Relaxed surfaces of BaAs23La24 (I4/mmm)

Miller indices refer to the conventional cell with roughly a = 10.6 Å, c = 22.4 Å. A slab's termination, or an adsorbate's site, needn't be the most stable one. Unless it was free, the lattice is the bulk crystal's, which may come from another functional.

A (112) slab (46 As, 2 Ba and 48 La atoms), relaxed in r2SCAN+rVV10 with the first 34 atoms held:
96
Lattice="13.4879 0 0 0 14.9997 0 0 0 28.2671" pbc="T T F"
La 3.466 5.634 11.946
La 3.466 9.366 11.946
La 3.776 1.866 12.152
La 3.776 13.133 12.152
As 1.063 7.5 12.51
As 0.976 0 12.639
As 1.133 3.75 12.651
As 1.133 11.25 12.651
La 11.821 1.823 13.096
La 12.238 5.421 13.068
La 12.238 9.578 13.068
La 11.821 13.176 13.096
As 9.318 0 13.615
As 9.318 4.16 13.615
Ba 9.318 7.5 13.615
As 9.318 10.84 13.615
La 6.814 1.823 14.134
La 6.814 13.176 14.134
La 6.397 5.421 14.161
La 6.397 9.578 14.161
As 4.171 0 14.59
As 4.014 3.75 14.578
As 4.014 11.25 14.578
As 4.085 7.5 14.719
La 1.372 1.866 15.077
La 1.372 13.133 15.077
La 1.681 5.634 15.284
La 1.681 9.366 15.284
As 12.073 7.5 15.458
As 12.405 0 15.68
As 12.422 3.672 15.692
As 12.422 11.327 15.692
La 9.793 1.823 16.126
La 9.793 13.176 16.126
La 10.082 11.661 7.747
La 9.972 7.694 7.844
As 7.578 5.943 7.908
As 12.232 9.661 8.01
As 7.854 9.727 8.07
As 7.791 13.555 8.108
La 9.947 0.697 8.286
As 7.662 2.386 8.493
La 5.176 4.003 8.662
La 5.371 11.52 8.658
La 5.429 0.278 8.764
La 5.471 7.731 8.847
As 2.908 5.922 9.038
As 3.052 9.61 9.036
As 2.915 2.084 9.182
As 3.01 13.399 9.169
La 0.622 7.809 9.549
La 0.751 11.476 9.567
La 0.765 3.919 9.736
La 0.626 0.19 9.839
As 11.443 13.28 9.942
As 11.522 2.489 10.138
La 8.618 5.153 10.474
As 10.885 7.293 10.788
La 8.473 9.498 10.924
La 8.483 13.207 11.043
La 8.371 1.958 11.291
As 5.987 3.841 11.528
As 6.077 11.258 11.492
As 6.14 0.014 11.588
As 6.525 7.433 11.742
La 9.844 5.272 16.366
As 7.587 7.543 16.352
La 9.928 9.551 16.488
As 7.271 11.397 16.6
As 7.113 0.128 16.807
As 6.987 3.998 16.985
La 4.547 12.762 17.026
La 4.422 1.972 17.132
La 4.641 6.349 17.245
As 1.97 0.158 17.762
As 1.775 7.768 17.905
As 2.18 4.105 18.066
La 12.764 6.07 18.064
La 12.744 13.488 18.143
La 12.889 2.212 18.19
La 12.901 9.863 18.261
As 1.837 11.617 18.322
As 10.415 0.262 18.779
As 10.52 7.801 18.949
La 7.445 9.653 18.912
As 10.324 11.43 18.888
As 10.495 3.936 18.96
La 7.99 2.133 19.055
La 8.242 6.066 19.098
La 8.043 13.318 19.053
La 3.471 9.571 19.604
As 5.532 11.743 19.932
As 5.544 7.229 19.995
As 5.282 1.938 20.273
La 4.056 4.482 20.272
Ba 3.47 14.215 20.433

A (112) slab (46 As, 2 Ba and 48 La atoms), relaxed in r2SCAN+rVV10 with the first 36 atoms held:
96
Lattice="13.4879 0 0 0 14.9997 0 0 0 28.0026" pbc="T T F"
La 1.372 1.866 11.874
La 1.372 13.133 11.874
La 1.681 5.634 12.081
La 1.681 9.366 12.081
As 12.073 7.5 12.255
As 12.405 0 12.477
As 12.422 3.672 12.489
As 12.422 11.327 12.489
La 9.793 1.823 12.924
La 9.793 13.176 12.924
As 7.46 7.5 13.188
La 9.927 5.421 13.32
La 9.927 9.578 13.32
As 7.233 3.75 13.529
As 7.233 11.25 13.529
La 4.538 2.079 13.737
La 4.538 12.921 13.737
As 7.005 0 13.869
La 4.672 5.677 14.134
La 4.672 9.323 14.134
As 2.043 3.828 14.568
As 2.06 7.5 14.58
As 2.043 11.172 14.568
As 2.392 0 14.802
La 12.784 1.866 14.976
La 12.784 13.133 14.976
La 13.093 5.634 15.183
La 13.093 9.366 15.183
As 10.38 0 15.541
As 10.451 3.75 15.682
As 10.294 7.5 15.67
As 10.451 11.25 15.682
La 8.068 2.079 16.099
La 7.651 5.677 16.126
La 7.651 9.323 16.126
La 8.068 12.921 16.099
La 8.04 2.239 8.114
La 8.04 12.761 8.114
As 6.078 0 8.334
As 5.743 3.827 8.271
As 5.743 11.172 8.271
La 3.223 5.507 8.915
La 3.223 9.493 8.915
La 3.623 1.805 9.016
La 3.623 13.194 9.016
As 0.912 0 9.272
As 0.989 3.584 9.279
As 0.965 7.5 9.299
As 0.989 11.415 9.279
As 5.469 7.5 9.393
Ba 8.933 7.5 9.794
La 11.98 1.787 9.999
La 12.375 5.41 10.038
La 12.375 9.59 10.038
La 11.98 13.212 9.999
As 9.46 4.156 10.101
As 9.46 10.843 10.101
As 9.282 0 10.206
La 6.503 5.159 10.975
La 6.503 9.841 10.975
La 6.686 1.683 11.13
La 6.686 13.317 11.13
As 4.069 0 11.437
As 3.96 3.735 11.394
As 3.96 11.265 11.394
As 4.125 7.5 11.539
Ba 5.086 0 16.457
As 5.244 7.5 16.596
As 5.209 3.37 16.682
As 5.209 11.63 16.682
La 2.821 5.586 16.987
La 2.821 9.414 16.987
La 2.079 2.005 17.652
La 2.079 12.995 17.652
As 13.224 0 17.766
As 0.08 7.5 17.905
As 13.223 3.87 17.955
As 13.223 11.129 17.955
La 10.615 5.664 18.057
La 10.615 9.336 18.057
La 10.897 1.891 18.153
La 10.897 13.109 18.153
As 7.922 0 18.42
As 8.413 3.771 18.844
As 8.238 7.5 18.786
As 8.413 11.229 18.844
La 5.791 5.647 19.084
La 5.791 9.353 19.084
As 3.808 0 19.218
La 5.94 2.057 19.473
La 5.94 12.943 19.473
As 3.459 3.763 19.795
As 3.412 7.5 19.75
As 3.459 11.237 19.795
La 1.252 5.473 20.005
La 1.252 9.526 20.005

A (101) slab (46 As, 2 Ba and 48 La atoms), relaxed in r2SCAN+rVV10 with the first 53 atoms held:
96
Lattice="10.6064 0 0 -5.3032 12.4016 0 0 0 34.9755" pbc="T T F"
La 2.664 2.631 12.535
La 7.943 2.631 12.535
As -2.941 8.876 12.876
As 2.941 8.876 12.876
La 0 10.651 13.315
La 5.303 11.043 13.262
As 0 4.366 13.355
As 5.303 4.869 13.594
La -2.364 5.946 14.103
La 2.364 5.946 14.103
As -2.597 12.4 14.162
As 2.597 12.4 14.162
La 5.303 1.502 14.921
As 0 7.866 15.011
Ba 5.303 7.866 15.011
La 0 1.828 15.102
As 2.597 3.332 15.861
As 8.01 3.332 15.861
La -2.364 9.786 15.919
La 2.364 9.786 15.919
As 5.303 10.863 16.429
La 0 5.081 16.708
As 0 11.366 16.667
La 5.303 4.689 16.76
As 2.941 6.856 17.146
As 7.665 6.856 17.146
La 2.639 0.7 17.488
La 7.967 0.7 17.488
As 5.303 2.098 18.149
As 0 2.241 18.217
La 0 8.321 18.241
La 5.303 8.529 18.577
La 2.579 3.978 19.039
La 8.028 3.978 19.039
As -2.597 10.085 19.055
As 2.597 10.085 19.055
La 0 11.626 19.737
As 0 5.598 19.805
As 5.303 5.598 19.805
La 5.303 11.972 19.874
As 2.597 1.111 20.555
As 8.01 1.111 20.555
La -2.579 7.218 20.571
La 2.579 7.218 20.571
La 5.303 2.668 21.034
La 0 2.876 21.37
As 0 8.956 21.393
As 5.303 9.098 21.461
La -2.639 10.497 22.122
La 2.639 10.497 22.122
As 2.941 4.341 22.464
As 7.665 4.341 22.464
La 5.303 6.507 22.85
La 7.804 4.898 8.161
As -0.272 6.516 8.333
As 5.346 6.531 8.429
La 2.413 7.595 8.759
La 5.308 0.615 9.056
La 0.062 0.693 9.059
As 7.947 2.021 9.067
As 2.697 2.075 9.338
La -2.52 8.271 9.592
As 5.393 10.255 9.909
As 0.061 10.083 10.047
La 0.185 4.214 10.331
La 4.958 4.154 10.444
As 7.956 5.526 11.005
As 2.576 5.775 10.993
La 2.656 11.366 11.124
La -2.576 11.632 11.228
La 5.205 7.524 11.373
As -0.027 1.239 11.845
As 5.346 1.156 11.841
La 0.158 7.544 11.849
La -0.042 6.225 22.958
As 5.301 12.216 23.035
As 5.197 0.182 23.319
La 2.412 1.47 23.587
As -2.532 7.858 23.586
La 8.095 1.252 23.686
As 2.625 7.795 23.654
As 0.108 3.352 24.422
La 0.434 9.429 24.637
La 4.854 9.696 24.803
Ba 5.334 3.56 25.026
La 8.465 4.811 25.447
La 2.32 5.386 25.637
As 2.582 11.222 25.631
As -3.047 11.109 25.875
As 5.39 6.575 25.969
La 0.053 1.123 26.334
As -0.109 6.928 26.308
La 4.917 0.23 26.414
La -2.794 8.225 26.386
As 2.908 2.42 26.545
As 7.658 2.179 26.597

A (213) slab (69 As, 3 Ba and 72 La atoms), relaxed in r2SCAN+rVV10 with the first 48 atoms held:
144
Lattice="13.4879 0 0 4.1703 23.3471 0 0 0 27.2625" pbc="T T F"
La 9.793 10.363 11.931
La 14.86 14.199 11.905
As 4.014 16.147 11.927
As 2.06 4.45 12.012
As 7.233 8.345 12
As 12.405 12.239 11.988
La 6.397 17.869 11.972
Ba 9.318 20.018 12
La 12.238 22.168 12.028
As 10.451 0.542 12.072
La 13.093 2.491 12.095
La 4.672 6.327 12.068
La 4.538 9.9 12.647
La 9.793 13.877 12.905
As 9.318 23.238 12.892
La 7.651 2.28 13.015
As 2.043 7.992 12.981
As 12.422 15.775 12.98
As 10.294 4.159 13.062
La 13.093 6.088 13.092
La 15.169 17.774 13.11
As 4.085 19.724 13.064
La 6.397 21.876 13.082
As 7.005 11.868 13.329
La 4.538 13.906 13.757
As 12.073 19.526 13.776
As 13.332 0.028 13.93
La 12.784 9.774 13.898
La 2.644 2.003 14.016
As 5.147 3.899 14.002
La 7.651 5.795 13.989
As 7.233 15.573 14.002
As 10.451 7.77 14.075
La 15.169 21.371 14.107
As 2.392 11.619 14.228
La 9.927 17.239 14.248
As 7.46 19.277 14.675
La 10.689 1.71 14.913
As 13.489 3.639 14.942
La 8.068 9.269 14.923
As 10.38 11.421 14.941
La 12.784 13.371 14.895
La 2.644 5.518 14.989
As 15.531 15.37 15.025
As 12.422 23.153 15.023
As 5.147 7.907 15.113
La 4.672 17.268 15.1
La 9.927 21.245 15.358
As 10.682 16.371 7.465
Ba 9.483 5.206 7.558
La 8.054 14.436 7.602
La 12.885 18.222 7.593
As 5.706 12.77 7.688
As 3.523 1.3 7.834
As 16.367 20.793 7.812
As 14.324 9.382 8.064
La 5.908 3.07 8.221
La 3.086 11.257 8.202
La 5.277 22.632 8.264
La 12.028 7.701 8.433
As 9.118 8.245 8.489
La 8.715 18.261 8.719
As 12.314 1.147 8.889
As 6.306 16.5 8.865
La 14.063 22.197 8.854
As 3.983 5.131 9.046
As 14.438 13.191 9.004
La 1.376 3.179 9.058
La 12.184 11.351 9.131
As 11.209 20.297 9.087
La 6.424 7.187 9.238
La 3.787 14.848 9.162
As 12.222 4.988 9.596
As 14.5 16.763 9.599
La 9.003 22.719 9.658
As 7.436 0.967 9.788
As 4.184 9.004 9.83
La 6.706 11.064 9.915
As 9.305 12.816 9.852
La 11.679 14.937 9.9
La 16.799 18.824 9.886
La 1.903 7.114 9.974
As 6.756 20.454 10.07
La 10.051 2.66 10.23
As 7.585 4.659 10.374
As 1.93 0.771 10.963
As 4.106 12.513 10.983
As 12.296 8.711 11.093
La 6.941 14.473 11.146
La 12.346 18.249 11.149
As 14.55 20.341 11.143
La 16.871 22.335 11.119
La 4.347 2.63 11.176
La 14.901 10.573 11.23
As 9.396 16.869 11.221
La 9.832 6.661 11.327
La 5.746 1.385 15.72
La 10.784 5.214 15.753
La 2.241 8.928 15.819
La 8.092 13.258 15.796
La 13.093 16.887 15.804
La 4.674 20.737 15.878
As 8.231 3.355 15.977
As 13.385 7.187 15.967
Ba 5.149 11.185 16.015
As 15.527 18.92 15.989
As 7.276 22.828 15.966
As 10.485 15.008 16.078
La 0.219 0.843 16.982
As 2.911 2.924 17.045
As 5.154 14.295 17.032
As 8.178 6.802 17.085
La 5.461 4.535 17.193
La 10.794 8.551 17.221
La 15.492 12.675 17.192
La 7.561 16.433 17.243
As 10.176 18.533 17.212
La 12.843 20.24 17.241
As 15.377 22.365 17.169
As 13.193 10.67 17.251
As 7.904 10.711 17.75
La 13.861 4.737 17.765
La 7.628 20.335 17.81
La 8.694 0.881 17.869
As 11.401 2.791 17.948
La 10.932 12.613 17.909
La 15.966 16.634 17.905
As 5.263 18.332 17.981
As 3.062 6.545 18.062
La 5.548 8.222 18.085
As 13.431 14.568 18.068
As 10.463 22.251 18.113
As 3.504 10.405 18.578
La 4.053 0.744 18.726
La 9.286 4.619 18.839
La 14.439 8.443 18.916
La 11.382 16.493 18.938
La 16.662 20.385 18.935
As 5.544 22.182 19.008
As 6.606 2.713 19.128
As 11.876 6.661 19.169
La 6.464 12.761 19.206
As 8.789 14.509 19.203
As 13.879 18.319 19.187

A (103) slab (46 As, 2 Ba and 48 La atoms), relaxed in r2SCAN+rVV10 with the first 44 atoms held:
96
Lattice="10.6064 0 0 -5.3032 19.4625 0 0 0 26.8032" pbc="T T F"
La 0 7.421 10.941
As 5.303 10.684 10.989
La 0 0.927 11.079
La 5.303 14.11 11.12
As 0 17.25 11.1
As 5.303 17.25 11.1
As 0 4.353 11.21
La 5.303 7.616 11.259
As 0 11.005 11.444
La 5.303 0.942 11.474
La -2.94 11.691 12.418
La 2.94 11.691 12.418
La -2.725 18.282 12.565
La 2.725 18.282 12.565
As 2.597 2.061 12.657
As 8.01 2.061 12.657
As 2.707 8.551 12.66
As 7.9 8.551 12.66
La 2.664 5.458 12.779
La 7.943 5.458 12.779
As -2.362 14.845 12.794
As 2.362 14.845 12.794
La 0 3.066 14.009
As 0 6.349 14.044
La 5.303 16.174 14.05
La 0 9.288 14.112
As 5.303 19.389 14.136
As 5.303 6.44 14.173
Ba 0 12.915 14.154
As 5.303 12.915 14.154
La 0 16.541 14.197
As 5.303 0.017 14.265
La 5.303 3.3 14.299
La 5.303 9.655 14.259
La 2.639 0.909 15.53
La 7.967 0.909 15.53
As -2.362 10.984 15.515
As 2.362 10.984 15.515
As -2.707 17.279 15.649
As 2.707 17.279 15.649
As 2.707 4.305 15.651
As 7.9 4.305 15.651
La 2.725 7.547 15.744
La 7.882 7.547 15.744
Ba 5.303 1.748 7.288
As 5.303 15.484 7.809
As 0 2.578 7.878
As 5.303 9.03 7.863
As 0 15.077 7.991
La 0 5.719 8.088
La 5.303 6.073 8.104
As 0 8.908 8.122
La 5.303 18.798 8.141
La 5.303 12.196 8.186
La 0 17.882 8.408
La 0 11.919 8.539
As -2.471 19.435 9.125
As 2.471 19.435 9.125
La 2.753 9.312 9.436
La 7.853 9.312 9.436
As -2.717 12.772 9.45
As 2.717 12.772 9.45
La -2.854 15.78 9.363
La 2.854 15.78 9.363
As 2.672 6.256 9.506
As 7.934 6.256 9.506
As 5.303 3.515 9.749
La 2.323 3.12 9.762
La 8.283 3.12 9.762
La 0 14.31 10.902
La -3.04 13.898 15.712
La 3.04 13.898 15.712
As 0 14.799 16.952
La 0 5.502 17.083
As 0 2.229 17.187
As 5.303 2.346 17.274
La 5.303 18.694 17.288
La 5.303 5.606 17.38
As 0 8.556 17.425
As 5.303 8.722 17.38
La 0 18.941 17.439
As 5.303 15.117 17.475
La 0 11.731 17.777
La 5.303 11.807 17.786
La -2.551 16.18 18.279
La 2.551 16.18 18.279
La 2.609 2.851 18.458
La 7.998 2.851 18.458
As 2.649 5.879 18.819
As 7.958 5.879 18.819
As -2.649 19.127 18.807
As 2.649 19.127 18.807
La 2.63 8.843 19.003
La 7.976 8.843 19.003
As -2.69 11.784 19.085
As 2.69 11.784 19.085

A (114) slab (69 As, 3 Ba and 72 La atoms), relaxed in r2SCAN+rVV10 with the first 52 atoms held:
144
Lattice="14.9997 0 0 7.4999 18.7261 0 0 0 29.2695" pbc="T T F"
La 5.677 3.237 12.39
La 9.323 3.237 12.39
La 2.079 3.64 12.503
La 12.921 3.64 12.503
As 15 6.006 12.747
As 7.5 5.881 12.84
As 3.75 6.026 12.903
As 11.25 6.026 12.903
La 13.133 8.461 13.014
La 16.866 8.461 13.014
La 5.634 8.683 13.312
La 9.366 8.683 13.312
As 11.172 11.186 13.544
As 18.827 11.186 13.544
As 7.5 11.199 13.561
La 12.921 13.816 13.59
La 17.078 13.816 13.59
As 15 11.438 13.88
La 5.677 13.81 14.009
La 9.323 13.81 14.009
As 7.5 16.754 14.046
As 11.25 16.426 14.291
As 18.75 16.426 14.291
As 15 16.098 14.536
La 5.677 0.316 14.573
La 9.323 0.316 14.573
As 15 2.688 14.701
La 2.079 0.31 14.991
La 12.921 0.31 14.991
As 3.828 2.94 15.038
As 7.5 2.927 15.021
As 11.172 2.94 15.038
La 5.634 5.443 15.269
La 9.366 5.443 15.269
La 13.133 5.666 15.567
La 16.866 5.666 15.567
As 3.75 8.101 15.679
As 11.25 8.101 15.679
As 7.5 8.245 15.742
As 15 8.12 15.835
La 12.921 10.486 16.079
La 17.078 10.486 16.079
La 5.677 10.889 16.192
La 9.323 10.889 16.192
As 7.5 13.422 16.536
As 11.659 13.422 16.536
Ba 15 13.422 16.536
As 18.34 13.422 16.536
La 9.323 15.956 16.88
La 20.676 15.956 16.88
La 12.921 16.359 16.992
La 17.078 16.359 16.992
La 14.893 10.125 7.702
La 10.991 10.017 7.855
La 14.894 1.935 8.004
As 9.136 12.396 7.969
As 12.967 7.821 8.053
As 12.897 12.252 8.125
As 5.304 12.517 8.269
As 16.446 12.638 8.254
La 7.046 10.233 8.364
La 11.175 14.603 8.353
La 14.834 15.259 8.449
La 7.34 14.65 8.549
La 18.481 14.814 8.471
As 12.702 17.432 8.729
As 16.893 17.503 8.717
As 8.624 17.834 8.902
As 21.119 17.861 8.871
La 7.387 1.199 9.147
La 3.543 1.302 9.276
La 11.243 1.252 9.305
As 9.274 3.641 9.426
As 1.72 3.716 9.356
As 13.089 3.607 9.477
As 5.495 3.683 9.454
La 11.124 6.037 9.759
La 14.855 6.139 9.753
La 3.699 6.015 9.93
La 7.386 6.128 10.01
As 9.351 8.759 10.031
As 5.18 8.688 10.146
La 18.08 11.06 10.067
As 15.674 9.218 10.386
La 14.153 12.013 10.862
La 9.631 11.864 11.027
As 11.402 14.264 11.171
La 5.842 12.041 11.272
As 18.78 14.256 11.252
As 15.039 14.713 11.305
As 7.661 14.302 11.413
Ba 14.958 0.902 11.482
La 9.594 16.586 11.721
La 16.898 17.049 11.717
La 13.081 17.052 11.683
La 20.517 16.574 11.766
As 7.491 0.71 12.026
As 11.587 0.74 12.132
As 3.363 0.782 12.112
As 7.527 18.483 17.29
As 14.972 18.711 17.287
As 3.768 0.011 17.371
As 11.232 0.027 17.425
La 1.405 2.429 17.496
La 9.027 2.547 17.506
La 5.266 2.589 17.551
La 12.745 2.579 17.843
As 15.045 5.061 17.934
As 11.238 5.073 17.989
As 7.62 5.293 18.122
As 3.723 5.348 18.199
La 9.919 7.787 18.217
La 5.748 7.911 18.266
La 16.402 7.904 18.368
As 14.958 10.944 18.572
As 7.522 10.522 18.822
La 9.404 13.191 18.937
As 18.66 10.213 19.1
As 11.136 10.596 19.099
La 5.836 13.245 19.086
As 15.068 15.255 19.07
La 17.232 13.115 19.358
La 12.88 13.241 19.423
As 7.629 15.607 19.597
As 18.856 15.707 19.647
As 11.298 15.774 19.667
La 20.916 18.11 19.74
La 9.615 18.29 19.762
La 13.428 18.524 19.825
La 17.297 18.63 20.004
As 14.997 2.082 20.223
As 3.898 2.035 20.345
La 13.35 5.1 20.311
As 7.706 2.088 20.407
La 1.96 4.297 20.402
La 9.695 4.433 20.445
La 5.836 4.491 20.376
As 11.531 2.157 20.535
La 13.227 9.138 20.487
As 11.131 7.099 21.1
As 15.666 7.157 21.187
As 5.897 7.259 21.435
La 18.368 8.537 21.465
Ba 8.583 9.116 21.51
